Relaxed crystal structures

Sr2YNbO6 (Fm-3m), relaxed in r2SCAN:
{"group": "Fm-3m", "cell": {"a": 8.344}, "sites": [["Sr", "8c", 0.25, 0.25, 0.25], ["Y", "4a", 0, 0, 0], ["Nb", "4b", 0.5, 0.5, 0.5], ["O", "24e", 0.263, 0, 0]]}

Sr2ScNbO6 (Fm-3m), relaxed in r2SCAN:
{"group": "Fm-3m", "cell": {"a": 8.094}, "sites": [["Sr", "8c", 0.25, 0.25, 0.25], ["Sc", "4a", 0, 0, 0], ["Nb", "4b", 0.5, 0.5, 0.5], ["O", "24e", 0.2557, 0, 0]]}

Ba2ScNbO6 (R-3m), relaxed in r2SCAN:
{"group": "R-3m", "cell": {"a": 5.833, "c": 28.682}, "sites": [["Ba", "3a", 0, 0, 0], ["Ba", "3b", 0, 0, 0.5], ["Ba", "6c", 0, 0, 0.2473], ["Sc", "6c", 0, 0, 0.1275], ["Nb", "6c", 0, 0, 0.3764], ["O", "9e", 0.5, 0, 0], ["O", "9d", 0.5, 0, 0.5], ["O", "18h", 0.4939, 0.5061, 0.2536]]}

Ba2ScNbO6 (P-3m1), relaxed in r2SCAN:
{"group": "P-3m1", "cell": {"a": 5.889, "c": 14.459}, "sites": [["Ba", "2c", 0, 0, 0.2497], ["Ba", "2d", "1/3", "2/3", 0.0995], ["Ba", "2d", "1/3", "2/3", 0.3954], ["Sc", "1a", 0, 0, 0], ["Nb", "1b", 0, 0, 0.5], ["Nb", "2d", "1/3", "2/3", 0.8455], ["Sc", "2d", "1/3", "2/3", 0.65], ["O", "6i", 0.515, 0.485, 0.246], ["O", "6i", 0.8305, 0.1695, 0.0835], ["O", "6i", 0.8408, 0.1592, 0.4203]]}
